Relaxed structures from a DFT study of an N vacancy near the interface of SiO2 on the polar faces of GaN

They can include metastable forms and reference structures, such as a clean host or a free molecule. Learned potentials proposed many of the starting structures, and made any amorphous part.

A periodic cell (Ga79H6N74O73Si33, net moment 1 μB), relaxed in HSE06:
265
Lattice="11.4786 0 0 -0.4415 11.4701 0 0.483 -0.349 25.1699" pbc="T T T"
N 8.438 7.237 0.511
N 2.279 8.882 0.464
N 4.568 11.141 0.63
N 9.353 4.216 0.723
N 3.195 5.764 0.74
N 0.093 6.513 0.739
N 5.386 8.036 0.715
N 6.219 4.911 0.769
N 10.685 9.596 0.847
N 1.862 0.49 0.872
N 10.283 1.221 0.929
N 7.167 1.955 0.921
N 0.98 3.502 0.874
N 7.695 10.373 0.856
N 4.078 2.753 0.989
Ga 4.047 9.376 1.242
Ga 7.985 5.469 1.278
Ga 1.853 7.094 1.288
Ga 10.227 7.768 1.27
Ga 7.175 8.57 1.338
Ga 1.002 10.12 1.342
Ga 6.734 0.139 1.4
Ga 3.691 0.914 1.373
Ga 11.093 4.773 1.383
Ga 4.967 6.229 1.397
Ga 0.535 1.736 1.517
Ga 8.946 2.465 1.455
Ga 5.848 3.215 1.545
Ga 2.732 4.028 1.462
Ga 9.426 10.919 1.507
N 4.053 9.346 3.242
N 11.11 4.758 3.338
N 8.021 5.53 3.273
N 4.944 6.285 3.337
N 1.86 7.077 3.27
N 10.214 7.806 3.26
N 7.154 8.564 3.294
N 0.987 10.1 3.304
N 6.715 0.15 3.359
N 3.643 0.923 3.352
N 0.548 1.712 3.436
N 8.914 2.472 3.406
N 2.728 4.013 3.394
N 9.382 10.876 3.431
N 5.829 3.223 3.458
Ga 0.082 6.555 3.924
Ga 5.375 8.079 3.937
Ga 1.875 0.411 3.98
Ga 10.252 1.204 4.034
Ga 7.153 1.931 4.021
Ga 4.043 2.713 4.021
Ga 0.959 3.509 4.019
Ga 9.339 4.275 3.979
Ga 6.277 5.029 3.996
Ga 3.172 5.805 3.978
Ga 8.472 7.292 3.954
Ga 2.31 8.841 3.955
Ga 10.705 9.57 3.963
Ga 7.598 10.345 3.978
Ga 4.506 11.109 3.974
N 1.853 0.416 5.931
N 0.949 3.5 5.948
N 9.333 4.278 5.93
N 6.258 5.033 5.945
N 3.172 5.799 5.928
N 0.08 6.553 5.894
N 8.465 7.307 5.923
N 5.378 8.077 5.911
N 2.303 8.844 5.919
N 10.704 9.582 5.917
N 7.589 10.353 5.932
N 4.499 11.116 5.938
N 10.246 1.196 5.977
N 7.13 1.945 5.955
N 4.031 2.727 5.97
Ga 8.897 2.484 6.541
Ga 9.37 10.853 6.541
Ga 6.71 0.159 6.574
Ga 3.608 0.924 6.567
Ga 0.553 1.709 6.58
Ga 5.813 3.244 6.566
Ga 2.7 4.024 6.582
Ga 11.107 4.772 6.565
Ga 8.01 5.533 6.597
Ga 4.931 6.299 6.587
Ga 1.84 7.062 6.559
Ga 10.237 7.815 6.561
Ga 7.139 8.579 6.566
Ga 4.062 9.338 6.587
Ga 0.977 10.114 6.578
N 6.714 0.165 8.53
N 3.601 0.931 8.517
N 0.562 1.707 8.534
N 8.873 2.486 8.463
N 5.798 3.253 8.513
N 2.662 4.038 8.521
N 11.095 4.761 8.505
N 1.829 7.061 8.5
N 10.216 7.826 8.527
N 7.139 8.587 8.54
N 0.981 10.126 8.543
N 9.38 10.847 8.484
N 7.986 5.534 8.568
N 4.926 6.296 8.554
N 4.068 9.337 8.565
Ga 10.223 1.209 9.006
Ga 7.124 1.976 9.134
Ga 3.998 2.759 9.073
Ga 9.344 4.243 9.149
Ga 8.457 7.314 9.125
Ga 4.497 11.157 9.132
Ga 1.862 0.429 9.228
Ga 0.912 3.502 9.236
Ga 6.213 5.009 9.234
Ga 3.145 5.798 9.206
Ga 0.066 6.536 9.155
Ga 5.4 8.05 9.206
Ga 2.269 8.818 9.162
Ga 10.708 9.595 9.186
Ga 7.627 10.374 9.155
N 10.186 1.235 10.879
N 3.944 2.795 10.957
N 7.085 1.976 11.085
N 9.309 4.229 11.058
N 3.144 5.799 11.132
N 0.051 6.549 11.051
O 8.363 7.301 11.097
N 2.305 8.813 11.112
N 7.7 10.383 11.103
N 4.489 11.167 11.115
N 0.832 3.472 11.232
N 6.171 4.985 11.249
N 5.422 8.072 11.227
N 10.768 9.61 11.161
N 1.901 0.449 11.279
Ga 4.056 9.362 11.477
Ga 9.5 10.965 11.639
Ga 6.752 0.185 11.702
Ga 3.71 1.079 11.734
Ga 0.398 1.617 11.685
Ga 8.886 2.444 11.67
Ga 5.676 3.137 11.72
Ga 7.974 5.411 11.742
Ga 2.643 4.016 11.805
Ga 1.798 7.021 11.84
Ga 11.015 4.856 11.936
Ga 10.335 7.827 11.898
Ga 7.16 8.684 11.883
Ga 1.056 10.097 11.921
Ga 4.85 6.279 11.95
O 10.964 0.327 13.135
O 4.878 2.043 13.192
H 2.695 3.931 13.333
O 6.642 -0.171 13.437
O 8.956 1.973 13.426
H 1.594 6.928 13.362
O 8.371 5.43 13.473
O 7.357 8.924 13.662
O 1.5 9.792 13.655
O 4.825 6.308 13.771
Si 9.876 5.373 14.077
Si 9.848 0.901 14.228
Si 7.075 10.352 14.39
O 8.517 11.088 14.694
Si 5.003 2.42 14.793
O 6.164 3.578 14.816
O 3.241 8.073 14.818
Si 2.43 9.472 14.916
O 10.067 4.091 15.042
O 3.573 10.631 14.959
O 9.918 6.642 15.143
Si 3.972 6.656 15.095
O 3.571 2.954 15.312
O 2.827 5.505 15.326
O 10.659 1.58 15.448
O 5.436 1.189 15.732
O 1.011 3.479 15.665
O 6.128 10.242 15.713
Si 10.941 3.1 15.949
Si 2.518 4.027 15.911
O 7.557 5.749 15.933
Si 4.756 11.072 15.979
Si 6.904 4.256 16.1
Si 8.775 6.799 16.287
O 1.615 9.457 16.294
O 4.861 6.774 16.483
O 8.428 8.386 16.509
O 7.957 3.19 16.692
O 10.611 9.855 16.864
O 5.723 4.433 17.201
Si 9.123 9.54 17.427
O 10.421 3.204 17.493
O 2.658 4.099 17.494
Si 0.594 9.547 17.511
O 4.246 10.787 17.485
O 8.165 10.835 17.63
Si 5.379 5.91 17.779
O 9.273 6.343 17.766
Si 8.875 3.099 18.029
O 0.604 8.147 18.345
O 1.047 10.766 18.494
O 6.731 6.391 18.582
O 8.611 1.709 18.787
Si 8.068 0.199 18.933
Si 2.846 4.847 18.891
O 4.18 5.775 18.852
Si 4.926 -0.228 19.021
O 8.429 4.289 19.043
Si 8.257 5.905 18.959
O 9.43 9.081 18.956
O 6.483 0.163 19.107
O 1.573 5.787 19.213
O 4.083 1.128 19.309
Si 1.068 7.263 19.625
O 3.003 3.63 19.92
Si 1.261 -0.165 20.011
O 4.067 10.013 20.019
O 1.698 1.379 20.229
Si 3.18 2.075 20.272
O 2.327 8.016 20.295
Si 9.502 10.017 20.286
O 8.211 10.976 20.28
O 8.705 6.56 20.36
O 10.753 11.034 20.37
O 11.308 7.061 20.673
Si 2.908 9.366 20.966
O 1.72 10.456 21.043
Si 9.821 7.303 21.264
O 9.559 8.895 21.428
O 3.946 2.184 21.686
O 5.343 0.053 22.367
O 3.251 8.958 22.508
Si 4.816 1.486 22.83
O 9.624 6.736 22.796
O 5.735 8.977 23.447
O 4.908 4.506 23.526
O 1.123 7.666 23.536
O 6.016 2.262 23.6
O 9.771 2.261 23.638
O 11.041 4.622 23.574
O 2.316 5.063 23.585
O 8.341 4.431 23.661
O 6.962 6.591 23.674
O 7.773 -0.227 23.835
O 1.104 1.208 23.765
O 4.261 6.936 23.832
Si 2.282 8.725 23.806
O 8.34 8.66 23.811
Ga 5.589 10.715 23.809
Ga 0.755 5.919 23.949
Si 8.52 7.073 23.929
O 1.629 10.221 23.894
O 9.896 10.681 23.852
O 3.682 1.046 23.974
Ga 6.583 4.024 23.986
Ga 10.836 0.92 24.124
Si 9.773 3.796 24.07
Si 3.762 5.408 24.114
Si 5.723 7.575 24.116
Si 2.294 0.297 24.283
Si 8.432 10.186 24.256
H 1.476 3.098 25.022
H 11.116 9.37 25.003
H 7.619 1.573 25.067
H 4.637 2.425 25.145

A periodic cell (Ga79H6N74O73Si33, charge -1), relaxed in HSE06:
265
Lattice="11.4786 0 0 -0.4415 11.4701 0 0.483 -0.349 25.1699" pbc="T T T"
N 8.44 7.237 0.507
N 2.28 8.881 0.457
N 4.57 11.142 0.622
N 9.355 4.215 0.713
N 3.197 5.763 0.731
N 0.095 6.512 0.731
N 5.389 8.037 0.707
N 6.222 4.91 0.759
N 10.687 9.595 0.838
N 7.696 10.375 0.847
N 1.863 0.49 0.863
N 10.285 1.22 0.919
N 7.169 1.954 0.911
N 0.983 3.501 0.864
N 4.08 2.753 0.981
Ga 4.049 9.376 1.24
Ga 7.988 5.468 1.277
Ga 1.855 7.092 1.286
Ga 10.23 7.767 1.27
Ga 7.177 8.571 1.338
Ga 1.003 10.119 1.341
Ga 6.736 0.14 1.399
Ga 3.693 0.914 1.371
Ga 11.096 4.772 1.381
Ga 4.969 6.229 1.393
Ga 0.536 1.736 1.514
Ga 8.948 2.465 1.452
Ga 5.85 3.215 1.54
Ga 2.734 4.027 1.459
Ga 9.428 10.918 1.504
N 4.056 9.346 3.232
N 3.646 0.922 3.343
N 11.112 4.757 3.33
N 8.024 5.529 3.264
N 4.947 6.284 3.328
N 1.863 7.076 3.261
N 10.217 7.805 3.251
N 7.157 8.563 3.286
N 0.989 10.099 3.296
N 6.718 0.15 3.351
N 0.55 1.712 3.428
N 8.917 2.471 3.397
N 5.832 3.222 3.448
N 2.73 4.012 3.386
N 9.384 10.875 3.422
Ga 0.084 6.555 3.927
Ga 5.378 8.078 3.938
Ga 1.877 0.41 3.98
Ga 10.255 1.202 4.035
Ga 7.156 1.931 4.021
Ga 4.047 2.713 4.021
Ga 0.961 3.509 4.02
Ga 9.343 4.274 3.979
Ga 6.28 5.028 3.996
Ga 3.175 5.804 3.979
Ga 8.476 7.292 3.956
Ga 2.313 8.84 3.954
Ga 10.706 9.568 3.965
Ga 7.601 10.345 3.98
Ga 4.509 11.109 3.975
N 1.856 0.416 5.921
N 7.133 1.944 5.949
N 0.952 3.499 5.942
N 9.337 4.277 5.92
N 6.26 5.032 5.936
N 3.176 5.798 5.921
N 0.082 6.553 5.886
N 8.469 7.306 5.913
N 5.382 8.076 5.902
N 2.309 8.843 5.906
N 10.707 9.579 5.909
N 7.592 10.352 5.924
N 4.504 11.115 5.931
N 10.249 1.195 5.969
N 4.034 2.726 5.964
Ga 8.902 2.484 6.546
Ga 9.375 10.85 6.549
Ga 6.715 0.157 6.578
Ga 3.611 0.922 6.57
Ga 0.555 1.708 6.585
Ga 5.817 3.244 6.57
Ga 2.702 4.024 6.585
Ga 11.11 4.775 6.574
Ga 8.014 5.532 6.6
Ga 4.936 6.299 6.592
Ga 1.841 7.061 6.562
Ga 10.238 7.813 6.577
Ga 7.144 8.577 6.571
Ga 4.066 9.336 6.588
Ga 0.981 10.111 6.578
N 6.72 0.165 8.527
N 3.606 0.93 8.512
N 0.564 1.706 8.529
N 8.878 2.485 8.461
N 5.802 3.253 8.51
N 2.665 4.036 8.516
N 11.096 4.762 8.501
N 1.833 7.061 8.49
N 10.214 7.822 8.526
N 7.141 8.588 8.528
N 0.991 10.125 8.523
N 9.384 10.846 8.478
N 7.988 5.528 8.552
N 4.932 6.295 8.55
N 4.077 9.337 8.554
Ga 10.225 1.204 9.016
Ga 7.13 1.975 9.139
Ga 4.001 2.759 9.074
Ga 8.457 7.308 9.15
Ga 4.503 11.155 9.133
Ga 1.862 0.424 9.23
Ga 0.909 3.505 9.244
Ga 9.346 4.247 9.155
Ga 6.221 5.01 9.246
Ga 3.145 5.8 9.206
Ga 0.065 6.541 9.197
Ga 5.408 8.05 9.216
Ga 2.273 8.817 9.156
Ga 10.72 9.587 9.214
Ga 7.636 10.368 9.16
N 10.182 1.246 10.884
N 3.951 2.794 10.954
O 8.196 7.239 11.043
N 7.09 1.973 11.085
N 9.305 4.238 11.058
N 3.161 5.792 11.124
N 0.083 6.542 11.06
N 2.314 8.815 11.095
N 10.809 9.66 11.133
N 7.707 10.376 11.106
N 4.499 11.169 11.113
N 0.838 3.464 11.227
N 5.41 8.079 11.227
N 1.917 0.461 11.27
N 6.168 4.972 11.255
Ga 4.054 9.364 11.477
Ga 9.527 10.955 11.624
Ga 6.767 0.178 11.7
Ga 3.715 1.079 11.725
Ga 0.401 1.615 11.688
Ga 8.89 2.458 11.676
Ga 5.68 3.137 11.716
Ga 7.974 5.434 11.749
Ga 2.642 4.018 11.796
Ga 1.795 7.014 11.819
Ga 11.024 4.886 11.925
Ga 4.856 6.28 11.943
Ga 7.181 8.657 11.876
Ga 1.058 10.1 11.89
Ga 10.406 7.865 12.284
O 10.982 0.357 13.14
O 4.87 2.051 13.196
H 2.696 3.934 13.326
O 6.646 -0.125 13.448
O 8.945 1.972 13.432
H 1.669 6.941 13.354
O 8.357 5.399 13.491
O 1.544 9.814 13.627
O 7.279 8.927 13.664
O 4.812 6.311 13.773
Si 9.878 5.382 14.065
Si 9.847 0.903 14.222
Si 7.066 10.365 14.379
O 8.526 11.074 14.675
Si 4.992 2.425 14.792
O 6.149 3.585 14.827
O 3.241 8.081 14.857
Si 2.437 9.485 14.906
O 10.059 4.085 15.034
O 3.583 10.639 14.967
Si 3.964 6.655 15.096
O 9.918 6.604 15.198
O 3.559 2.954 15.318
O 2.817 5.507 15.338
O 10.636 1.574 15.466
O 5.426 1.206 15.749
O 1 3.471 15.674
O 6.14 10.27 15.722
Si 10.923 3.101 15.943
Si 2.504 4.025 15.908
O 7.534 5.749 15.964
Si 4.762 11.085 15.981
Si 6.891 4.253 16.11
Si 8.766 6.784 16.308
O 1.599 9.489 16.276
O 4.854 6.76 16.491
O 8.416 8.374 16.527
O 7.943 3.186 16.703
O 10.597 9.859 16.868
O 5.715 4.419 17.222
Si 9.111 9.535 17.429
O 10.411 3.211 17.497
O 2.647 4.094 17.495
Si 0.587 9.555 17.497
O 4.251 10.789 17.489
O 8.154 10.83 17.64
Si 5.368 5.9 17.786
O 9.254 6.342 17.797
Si 8.869 3.099 18.033
O 0.605 8.151 18.33
O 1.037 10.767 18.494
O 6.71 6.381 18.61
O 8.61 1.707 18.794
Si 8.063 0.199 18.939
Si 2.832 4.844 18.888
O 4.165 5.771 18.86
Si 4.923 -0.226 19.022
Si 8.237 5.895 18.978
O 9.426 9.08 18.961
O 6.478 0.169 19.124
O 8.416 4.28 19.06
O 1.559 5.786 19.21
O 4.074 1.127 19.309
Si 1.059 7.266 19.612
O 2.985 3.63 19.923
Si 1.254 -0.167 20.01
O 4.062 10.013 20.018
O 1.691 1.376 20.234
Si 3.172 2.075 20.271
O 2.317 8.017 20.289
Si 9.496 10.017 20.288
O 8.206 10.975 20.287
O 8.687 6.552 20.381
O 10.748 11.034 20.376
O 11.296 7.067 20.659
Si 2.902 9.364 20.962
O 1.715 10.454 21.041
Si 9.814 7.303 21.264
O 9.553 8.894 21.431
O 3.947 2.186 21.681
O 5.341 0.051 22.364
O 3.249 8.952 22.502
Si 4.816 1.486 22.825
O 9.631 6.739 22.8
O 5.736 8.976 23.436
O 4.911 4.507 23.516
O 1.123 7.666 23.528
O 6.018 2.262 23.591
O 9.778 2.26 23.625
O 8.344 4.426 23.648
O 11.044 4.621 23.562
O 2.32 5.066 23.573
O 6.965 6.592 23.668
O 7.774 -0.229 23.821
O 1.105 1.204 23.753
O 4.265 6.935 23.824
Si 2.282 8.723 23.804
O 8.339 8.661 23.806
Ga 5.59 10.713 23.807
O 9.896 10.681 23.84
Ga 0.757 5.918 23.946
Si 8.522 7.076 23.93
O 1.633 10.22 23.885
O 3.681 1.049 23.965
Ga 6.585 4.024 23.983
Ga 10.838 0.919 24.119
Si 9.775 3.795 24.062
Si 3.765 5.408 24.108
Si 5.726 7.576 24.111
Si 2.295 0.296 24.277
Si 8.433 10.187 24.25
H 1.479 3.098 25.014
H 11.118 9.368 24.994
H 7.623 1.57 25.057
H 4.636 2.423 25.137

A periodic cell (Ga79H6N74O73Si33, charge -2, net moment 1 μB), relaxed in HSE06:
265
Lattice="11.4786 0 0 -0.4415 11.4701 0 0.483 -0.349 25.1699" pbc="T T T"
N 2.31 8.89 0.425
N 8.468 7.25 0.486
N 4.605 11.156 0.594
N 9.388 4.223 0.677
N 6.257 4.92 0.725
N 3.235 5.769 0.699
N 0.128 6.516 0.704
N 5.42 8.054 0.675
N 1.9 0.504 0.845
N 1.024 3.509 0.834
N 10.721 9.611 0.807
N 7.727 10.395 0.819
N 10.323 1.236 0.887
N 7.207 1.966 0.881
N 4.124 2.764 0.955
Ga 10.267 7.781 1.24
Ga 4.085 9.391 1.218
Ga 8.023 5.475 1.253
Ga 1.893 7.099 1.253
Ga 7.208 8.591 1.316
Ga 1.039 10.133 1.316
Ga 6.769 0.156 1.383
Ga 3.733 0.926 1.354
Ga 8.984 2.476 1.431
Ga 2.776 4.035 1.435
Ga 11.13 4.774 1.351
Ga 5.009 6.242 1.363
Ga 0.571 1.749 1.494
Ga 5.894 3.228 1.521
Ga 9.46 10.935 1.475
N 8.072 5.54 3.228
N 1.921 7.09 3.216
N 10.268 7.824 3.211
N 4.109 9.362 3.203
N 6.766 0.167 3.329
N 3.699 0.936 3.319
N 11.157 4.761 3.292
N 5.003 6.298 3.293
N 7.202 8.582 3.253
N 1.044 10.117 3.26
N 0.594 1.724 3.402
N 8.962 2.485 3.369
N 5.888 3.236 3.423
N 2.781 4.022 3.359
N 9.424 10.899 3.385
Ga 3.234 5.819 3.946
Ga 0.142 6.562 3.87
Ga 8.521 7.306 3.917
Ga 5.431 8.09 3.922
Ga 2.367 8.855 3.921
Ga 10.755 9.599 3.918
Ga 1.929 0.428 3.955
Ga 10.297 1.219 4.019
Ga 7.207 1.944 4.017
Ga 4.106 2.726 4.002
Ga 1.01 3.521 3.997
Ga 9.386 4.287 3.959
Ga 6.333 5.043 3.981
Ga 7.648 10.359 3.965
Ga 4.563 11.121 3.963
N 0.164 6.556 5.808
N 10.769 9.636 5.843
N 1.922 0.442 5.89
N 10.297 1.22 5.949
N 7.198 1.955 5.942
N 4.111 2.74 5.937
N 1.012 3.51 5.918
N 9.385 4.294 5.893
N 6.327 5.047 5.912
N 3.251 5.814 5.878
N 8.533 7.325 5.853
N 5.45 8.086 5.876
N 2.377 8.862 5.865
N 7.651 10.364 5.9
N 4.572 11.128 5.912
Ga 3.682 0.938 6.548
Ga 2.778 4.041 6.537
Ga 11.156 4.795 6.524
Ga 1.914 7.076 6.509
Ga 10.321 7.845 6.458
Ga 1.047 10.13 6.532
Ga 9.421 10.875 6.536
Ga 6.785 0.164 6.59
Ga 0.604 1.715 6.562
Ga 8.958 2.509 6.559
Ga 5.893 3.265 6.575
Ga 8.077 5.572 6.599
Ga 5.009 6.312 6.585
Ga 7.219 8.583 6.574
Ga 4.14 9.344 6.576
N 10.384 7.886 8.335
N 11.14 4.787 8.449
N 1.934 7.076 8.431
N 6.799 0.164 8.535
N 3.684 0.946 8.484
N 0.614 1.709 8.511
N 8.939 2.514 8.477
N 5.886 3.27 8.512
N 2.754 4.053 8.456
N 8.053 5.585 8.53
N 5.009 6.3 8.534
N 7.228 8.579 8.506
N 4.157 9.341 8.533
N 1.079 10.157 8.471
N 9.425 10.883 8.465
Ga 10.262 1.223 9.05
Ga 0.148 6.588 9.048
Ga 4.082 2.776 9.053
Ga 0.992 3.54 9.113
Ga 2.349 8.834 9.121
Ga 10.788 9.632 9.101
Ga 4.576 11.159 9.126
Ga 1.946 0.434 9.185
Ga 7.195 1.973 9.169
Ga 9.362 4.307 9.168
Ga 3.228 5.817 9.174
Ga 5.511 8.048 9.23
Ga 7.697 10.322 9.223
Ga 6.316 5.04 9.279
Ga 8.654 7.374 9.253
N 10.231 1.265 10.948
N 3.987 2.785 10.926
N 0.097 6.607 10.942
N 10.836 9.673 11.039
N 7.143 1.937 11.116
N 0.911 3.521 11.068
N 9.276 4.337 11.08
N 3.159 5.813 11.085
N 2.346 8.844 11.057
N 4.541 11.166 11.095
N 5.441 8.047 11.226
N 7.742 10.268 11.165
N 1.949 0.462 11.252
N 6.167 4.951 11.284
Ga 10.058 7.84 11.346
Ga 4.114 9.352 11.444
Ga 0.503 1.703 11.461
Ga 11.059 4.876 11.63
Ga 6.831 0.097 11.723
Ga 3.765 1.075 11.717
Ga 8.91 2.531 11.748
Ga 5.723 3.118 11.709
Ga 2.693 4.04 11.741
Ga 9.512 10.918 11.677
Ga 1.796 7.055 11.785
Ga 4.854 6.28 11.94
Ga 1.052 10.077 11.86
Ga 7.888 5.686 11.985
Ga 7.318 8.277 12.123
O 4.83 2.043 13.193
O 10.735 0.005 13.281
H 2.666 3.911 13.266
H 1.703 6.986 13.306
O 11.078 5.183 13.41
O 6.564 -0.119 13.476
O 8.981 1.964 13.476
O 8.392 4.968 13.583
O 1.435 9.724 13.603
O 4.698 6.316 13.788
O 7.229 8.964 13.819
Si 9.751 0.811 14.298
Si 9.782 5.235 14.335
Si 6.935 10.394 14.475
Si 4.89 2.405 14.791
O 6.052 3.549 14.9
Si 2.306 9.45 14.904
O 8.296 11.177 14.94
O 3.125 8.057 14.962
O 3.424 10.634 14.953
Si 3.853 6.621 15.123
O 9.679 6.649 15.188
O 3.438 2.929 15.265
O 2.702 5.469 15.359
O 10.62 1.516 15.485
O 9.935 4.108 15.472
O 5.273 1.188 15.77
O 0.916 3.404 15.847
O 5.946 10.249 15.773
Si 2.421 3.985 15.938
O 7.389 5.709 16.022
Si 4.582 11.074 15.99
Si 10.855 2.985 16.12
Si 6.792 4.191 16.19
O 1.438 9.517 16.259
Si 8.588 6.786 16.356
O 4.74 6.687 16.535
O 8.231 8.365 16.613
O 7.837 3.131 16.815
O 10.442 9.84 16.883
O 5.622 4.359 17.31
O 2.696 4.036 17.513
Si 8.965 9.532 17.469
Si 0.445 9.563 17.49
O 4.045 10.791 17.492
O 10.325 2.957 17.681
O 8.022 10.827 17.723
Si 5.27 5.85 17.837
O 9.14 6.323 17.819
Si 8.759 3.02 18.146
O 0.506 8.156 18.321
O 0.884 10.773 18.501
O 6.615 6.34 18.66
Si 2.752 4.809 18.9
O 4.085 5.735 18.939
Si 4.757 -0.234 19.014
Si 7.902 0.153 19.027
O 8.401 1.678 18.96
Si 8.149 5.867 19.017
O 9.321 9.07 18.993
O 8.36 4.259 19.132
O 1.457 5.757 19.114
O 6.317 0.096 19.153
O 3.948 1.143 19.298
Si 0.974 7.23 19.563
Si 1.118 -0.202 20.034
O 2.806 3.612 19.971
O 3.889 10.015 20.008
O 1.615 1.312 20.328
Si 3.069 2.063 20.302
O 2.247 7.934 20.264
Si 9.383 10.005 20.317
O 8.606 6.549 20.41
O 8.047 10.899 20.363
O 10.594 11.074 20.382
O 11.229 7.016 20.625
Si 2.77 9.303 20.938
O 1.518 10.321 21.032
Si 9.768 7.285 21.256
O 9.534 8.876 21.444
O 3.923 2.189 21.667
O 5.349 0.062 22.334
O 3.209 8.923 22.458
Si 4.826 1.498 22.793
O 9.636 6.731 22.798
O 5.732 8.99 23.399
O 6.037 2.275 23.542
O 4.935 4.517 23.479
O 11.071 4.623 23.525
O 2.345 5.088 23.542
O 1.106 7.684 23.53
O 9.81 2.264 23.587
O 8.366 4.418 23.613
O 6.983 6.602 23.645
O 1.138 1.214 23.727
O 7.797 -0.219 23.785
O 4.29 6.944 23.796
Si 2.283 8.726 23.792
O 8.342 8.673 23.794
Ga 5.611 10.73 23.777
O 9.917 10.691 23.809
Ga 0.775 5.924 23.923
Si 8.535 7.089 23.923
O 1.664 10.237 23.869
O 3.711 1.063 23.952
Si 9.801 3.798 24.029
Ga 6.608 4.031 23.953
Ga 10.87 0.927 24.092
Si 3.793 5.418 24.078
Si 5.745 7.593 24.082
Si 8.456 10.202 24.227
Si 2.326 0.311 24.265
H 7.662 1.581 25.028
H 1.521 3.102 24.984
H 11.153 9.383 24.963
H 4.683 2.431 25.112
